Relaxed structures from a DFT study of Ta(HCl)(NH) adsorbed on N-terminated ε-TaN(10-11)

They can include metastable forms and reference structures, such as a clean host or a free molecule. Learned potentials proposed many of the starting structures, and made any amorphous part.

A slab (ClH2N49Ta49), relaxed in rev-vdW-DF2 with the first 56 atoms held:
101
Lattice="10.7408 0 0 0 10.4199 0 0 0 25" pbc="T T F"
N 3.712 1.023 6
N 9.083 3.628 6
N 3.712 6.233 6
N 9.083 8.838 6
Ta 5.541 0 6.553
Ta 0.17 2.605 6.553
Ta 5.541 5.21 6.553
Ta 0.17 7.815 6.553
Ta 2.224 0 6.961
N 7.594 0.559 6.961
Ta 7.594 2.605 6.961
N 2.224 3.164 6.961
Ta 2.224 5.21 6.961
N 7.594 5.769 6.961
Ta 7.594 7.815 6.961
N 2.224 8.374 6.961
Ta 9.648 0 7.369
Ta 4.277 2.605 7.369
Ta 9.648 5.21 7.369
Ta 4.277 7.815 7.369
N 0.735 1.023 7.922
N 6.106 3.628 7.922
N 0.735 6.233 7.922
N 6.106 8.838 7.922
N 5.292 1.023 8.447
N 10.662 3.628 8.447
N 5.292 6.233 8.447
N 10.662 8.838 8.447
Ta 7.12 0 9
Ta 1.75 2.605 9
Ta 7.12 5.21 9
Ta 1.75 7.815 9
Ta 3.803 0 9.408
N 9.174 0.559 9.408
Ta 9.174 2.605 9.408
N 3.803 3.164 9.408
Ta 3.803 5.21 9.408
N 9.174 5.769 9.408
Ta 9.174 7.815 9.408
N 3.803 8.374 9.408
Ta 0.486 0 9.816
Ta 5.857 2.605 9.816
Ta 0.486 5.21 9.816
Ta 5.857 7.815 9.816
N 2.315 1.023 10.369
N 7.685 3.628 10.369
N 2.315 6.233 10.369
N 7.685 8.838 10.369
N 6.872 1.023 10.894
N 1.501 3.628 10.894
N 6.872 6.233 10.894
N 1.501 8.838 10.894
Ta 8.7 0 11.447
Ta 3.33 2.605 11.447
Ta 8.7 5.21 11.447
Ta 3.33 7.815 11.447
N 0.009 0.548 11.847
N 5.393 3.169 11.833
Ta 0.027 7.79 11.85
Ta 0.015 2.591 11.851
Ta 5.39 5.202 11.854
N 0.012 5.751 11.861
N 5.386 8.376 11.858
Ta 5.393 10.417 11.863
Ta 7.446 2.592 12.279
Ta 2.066 5.216 12.267
Ta 7.445 7.817 12.268
Ta 2.059 10.411 12.263
N 3.88 1.019 12.784
N 9.267 3.618 12.809
N 3.903 6.234 12.807
N 9.287 8.826 12.788
N 3.03 3.616 13.341
N 8.408 6.207 13.336
N 3.052 8.826 13.343
N 8.43 0.982 13.354
Ta 4.903 2.634 13.866
Ta 10.358 5.196 13.938
Ta 4.978 7.85 13.939
Ta 10.356 10.407 13.921
N 1.624 0.552 14.338
Ta 1.485 2.575 14.253
N 6.971 3.179 14.315
Ta 6.862 5.228 14.281
N 1.638 5.797 14.32
Ta 1.507 7.809 14.27
N 7.027 8.41 14.332
Ta 6.899 10.419 14.307
Ta 3.708 0.06 14.591
Ta 3.732 5.255 14.608
Ta 9.102 7.839 14.598
Ta 9.07 2.56 14.702
N 0.046 3.569 15.133
N 5.386 6.229 15.149
N 0.01 8.775 15.165
N 5.358 1.045 15.297
Ta 6.393 2.456 16.221
N 8.45 2.845 16.757
H 8.699 3.777 17.109
H 8.838 2.153 17.407
Cl 5.58 2.464 18.405

A slab (ClH2N49Ta49), relaxed in rev-vdW-DF2 with the first 56 atoms held:
101
Lattice="10.7408 0 0 0 10.4199 0 0 0 25" pbc="T T F"
N 3.712 1.023 6
N 9.083 3.628 6
N 3.712 6.233 6
N 9.083 8.838 6
Ta 5.541 0 6.553
Ta 0.17 2.605 6.553
Ta 5.541 5.21 6.553
Ta 0.17 7.815 6.553
Ta 2.224 0 6.961
N 7.594 0.559 6.961
Ta 7.594 2.605 6.961
N 2.224 3.164 6.961
Ta 2.224 5.21 6.961
N 7.594 5.769 6.961
Ta 7.594 7.815 6.961
N 2.224 8.374 6.961
Ta 9.648 0 7.369
Ta 4.277 2.605 7.369
Ta 9.648 5.21 7.369
Ta 4.277 7.815 7.369
N 0.735 1.023 7.922
N 6.106 3.628 7.922
N 0.735 6.233 7.922
N 6.106 8.838 7.922
N 5.292 1.023 8.447
N 10.662 3.628 8.447
N 5.292 6.233 8.447
N 10.662 8.838 8.447
Ta 7.12 0 9
Ta 1.75 2.605 9
Ta 7.12 5.21 9
Ta 1.75 7.815 9
Ta 3.803 0 9.408
N 9.174 0.559 9.408
Ta 9.174 2.605 9.408
N 3.803 3.164 9.408
Ta 3.803 5.21 9.408
N 9.174 5.769 9.408
Ta 9.174 7.815 9.408
N 3.803 8.374 9.408
Ta 0.486 0 9.816
Ta 5.857 2.605 9.816
Ta 0.486 5.21 9.816
Ta 5.857 7.815 9.816
N 2.315 1.023 10.369
N 7.685 3.628 10.369
N 2.315 6.233 10.369
N 7.685 8.838 10.369
N 6.872 1.023 10.894
N 1.501 3.628 10.894
N 6.872 6.233 10.894
N 1.501 8.838 10.894
Ta 8.7 0 11.447
Ta 3.33 2.605 11.447
Ta 8.7 5.21 11.447
Ta 3.33 7.815 11.447
N 5.377 3.155 11.845
Ta 5.385 5.199 11.849
N 0.021 5.77 11.845
Ta 5.395 10.398 11.849
N 0.013 0.56 11.861
Ta 0.019 2.604 11.858
Ta 0.024 7.804 11.861
N 5.382 8.359 11.858
Ta 7.427 2.596 12.261
Ta 2.079 5.197 12.284
Ta 7.435 7.823 12.266
Ta 2.071 10.416 12.266
N 3.91 1.01 12.786
N 9.253 3.626 12.787
N 3.901 6.231 12.804
N 9.274 8.841 12.809
N 8.417 1.008 13.346
N 8.394 6.225 13.331
N 3.032 8.805 13.339
N 3.065 3.587 13.355
Ta 10.347 0.038 13.944
Ta 4.981 2.593 13.913
Ta 10.256 5.256 13.883
Ta 4.992 7.807 13.936
N 1.654 0.591 14.324
Ta 1.508 2.601 14.275
N 6.986 3.156 14.333
Ta 6.864 5.181 14.255
N 1.603 5.786 14.312
Ta 1.484 7.84 14.298
N 7.007 8.411 14.318
Ta 6.863 10.418 14.272
Ta 3.727 0.02 14.591
Ta 9.05 2.654 14.589
Ta 9.1 7.856 14.607
Ta 3.717 5.194 14.724
N 5.43 6.186 15.144
N 5.369 0.969 15.165
N 0.001 8.84 15.16
N 10.682 3.655 15.256
Ta 1.275 4.891 16.156
N 3.045 5.419 16.731
H 0.135 2.33 17.258
H 3.837 5.467 17.374
Cl 0.826 3.102 18.111

A slab (ClH2N49Ta49), relaxed in rev-vdW-DF2 with the first 56 atoms held:
101
Lattice="10.7408 0 0 0 10.4199 0 0 0 25" pbc="T T F"
N 3.712 1.023 6
N 9.083 3.628 6
N 3.712 6.233 6
N 9.083 8.838 6
Ta 5.541 0 6.553
Ta 0.17 2.605 6.553
Ta 5.541 5.21 6.553
Ta 0.17 7.815 6.553
Ta 2.224 0 6.961
N 7.594 0.559 6.961
Ta 7.594 2.605 6.961
N 2.224 3.164 6.961
Ta 2.224 5.21 6.961
N 7.594 5.769 6.961
Ta 7.594 7.815 6.961
N 2.224 8.374 6.961
Ta 9.648 0 7.369
Ta 4.277 2.605 7.369
Ta 9.648 5.21 7.369
Ta 4.277 7.815 7.369
N 0.735 1.023 7.922
N 6.106 3.628 7.922
N 0.735 6.233 7.922
N 6.106 8.838 7.922
N 5.292 1.023 8.447
N 10.662 3.628 8.447
N 5.292 6.233 8.447
N 10.662 8.838 8.447
Ta 7.12 0 9
Ta 1.75 2.605 9
Ta 7.12 5.21 9
Ta 1.75 7.815 9
Ta 3.803 0 9.408
N 9.174 0.559 9.408
Ta 9.174 2.605 9.408
N 3.803 3.164 9.408
Ta 3.803 5.21 9.408
N 9.174 5.769 9.408
Ta 9.174 7.815 9.408
N 3.803 8.374 9.408
Ta 0.486 0 9.816
Ta 5.857 2.605 9.816
Ta 0.486 5.21 9.816
Ta 5.857 7.815 9.816
N 2.315 1.023 10.369
N 7.685 3.628 10.369
N 2.315 6.233 10.369
N 7.685 8.838 10.369
N 6.872 1.023 10.894
N 1.501 3.628 10.894
N 6.872 6.233 10.894
N 1.501 8.838 10.894
Ta 8.7 0 11.447
Ta 3.33 2.605 11.447
Ta 8.7 5.21 11.447
Ta 3.33 7.815 11.447
Ta 5.38 0 11.846
Ta 0.026 2.58 11.847
N 0.006 5.761 11.848
N 0.011 0.544 11.855
N 5.386 3.169 11.854
Ta 5.397 5.211 11.876
Ta 0.015 7.803 11.853
N 5.389 8.384 11.854
Ta 2.064 0.001 12.266
Ta 7.442 2.596 12.271
Ta 2.059 5.207 12.259
Ta 7.444 7.807 12.263
N 3.897 1.025 12.799
N 9.283 3.612 12.783
N 3.893 6.245 12.796
N 9.274 8.834 12.79
N 3.043 3.618 13.337
N 8.426 6.187 13.339
N 3.038 8.83 13.342
N 8.4 0.976 13.364
Ta 4.974 2.636 13.924
Ta 10.343 5.206 13.92
Ta 4.905 7.882 13.921
Ta 10.376 10.408 13.924
N 6.984 8.373 14.238
N 1.63 0.582 14.322
Ta 1.505 2.598 14.27
N 7.029 3.194 14.322
Ta 6.925 5.183 14.301
N 1.622 5.773 14.329
Ta 1.508 7.788 14.275
Ta 6.881 0.043 14.425
Ta 3.719 0.063 14.609
Ta 9.114 2.632 14.59
Ta 3.68 5.256 14.559
Ta 9.116 7.77 14.655
N 5.333 1.07 15.175
N 0.02 3.58 15.154
N 0.011 8.768 15.167
N 5.402 6.255 15.364
Ta 6.705 7.984 16.239
H 5.235 6.118 16.381
N 7.271 9.794 16.44
H 7.34 0.081 17.175
Cl 6.456 6.927 18.323

A slab (ClH2N49Ta49), relaxed in rev-vdW-DF2 with the first 56 atoms held:
101
Lattice="10.7408 0 0 0 10.4199 0 0 0 25" pbc="T T F"
N 3.712 1.023 6
N 9.083 3.628 6
N 3.712 6.233 6
N 9.083 8.838 6
Ta 5.541 0 6.553
Ta 0.17 2.605 6.553
Ta 5.541 5.21 6.553
Ta 0.17 7.815 6.553
Ta 2.224 0 6.961
N 7.594 0.559 6.961
Ta 7.594 2.605 6.961
N 2.224 3.164 6.961
Ta 2.224 5.21 6.961
N 7.594 5.769 6.961
Ta 7.594 7.815 6.961
N 2.224 8.374 6.961
Ta 9.648 0 7.369
Ta 4.277 2.605 7.369
Ta 9.648 5.21 7.369
Ta 4.277 7.815 7.369
N 0.735 1.023 7.922
N 6.106 3.628 7.922
N 0.735 6.233 7.922
N 6.106 8.838 7.922
N 5.292 1.023 8.447
N 10.662 3.628 8.447
N 5.292 6.233 8.447
N 10.662 8.838 8.447
Ta 7.12 0 9
Ta 1.75 2.605 9
Ta 7.12 5.21 9
Ta 1.75 7.815 9
Ta 3.803 0 9.408
N 9.174 0.559 9.408
Ta 9.174 2.605 9.408
N 3.803 3.164 9.408
Ta 3.803 5.21 9.408
N 9.174 5.769 9.408
Ta 9.174 7.815 9.408
N 3.803 8.374 9.408
Ta 0.486 0 9.816
Ta 5.857 2.605 9.816
Ta 0.486 5.21 9.816
Ta 5.857 7.815 9.816
N 2.315 1.023 10.369
N 7.685 3.628 10.369
N 2.315 6.233 10.369
N 7.685 8.838 10.369
N 6.872 1.023 10.894
N 1.501 3.628 10.894
N 6.872 6.233 10.894
N 1.501 8.838 10.894
Ta 8.7 0 11.447
Ta 3.33 2.605 11.447
Ta 8.7 5.21 11.447
Ta 3.33 7.815 11.447
N 0.023 0.555 11.845
N 0.002 5.763 11.844
Ta 0.021 7.8 11.848
Ta 0.017 2.6 11.867
N 5.384 3.174 11.854
Ta 5.366 5.218 11.854
N 5.394 8.362 11.871
Ta 5.408 10.4 11.859
Ta 2.09 0.003 12.261
Ta 7.431 2.611 12.27
Ta 2.055 5.193 12.26
Ta 7.447 7.822 12.287
N 3.934 1.014 12.79
N 9.246 3.618 12.801
N 3.867 6.24 12.812
N 9.282 8.825 12.798
N 8.456 1.002 13.305
N 3.066 3.595 13.339
N 3.065 8.823 13.326
N 8.384 6.205 13.37
Ta 10.377 0.005 13.905
Ta 4.984 2.599 13.936
Ta 10.255 5.179 13.871
Ta 4.982 7.805 13.95
N 1.684 0.591 14.315
Ta 1.533 2.588 14.277
N 6.955 3.223 14.292
Ta 6.802 5.207 14.26
N 1.522 5.788 14.258
Ta 1.534 7.834 14.257
N 7.03 8.421 14.348
Ta 6.946 0.03 14.359
Ta 3.759 0.034 14.598
Ta 9.083 2.522 14.639
Ta 3.616 5.193 14.696
Ta 9.117 7.851 14.651
N 0.074 8.839 15.114
N 5.367 0.998 15.18
N 5.316 6.152 15.175
N 0.013 3.574 15.334
H 7.965 1.256 15.642
N 10.083 6.226 15.772
Ta 1.082 5.028 16.219
H 9.366 5.827 16.407
Cl 1.504 4.761 18.466
